Relaxed crystal structures

GeO2 (Pa-3), relaxed in HSE06:
{"group": "Pa-3", "cell": {"a": 4.681}, "sites": [["Ge", "4a", 0, 0, 0], ["O", "8c", 0.3434, 0.3434, 0.3434]]}
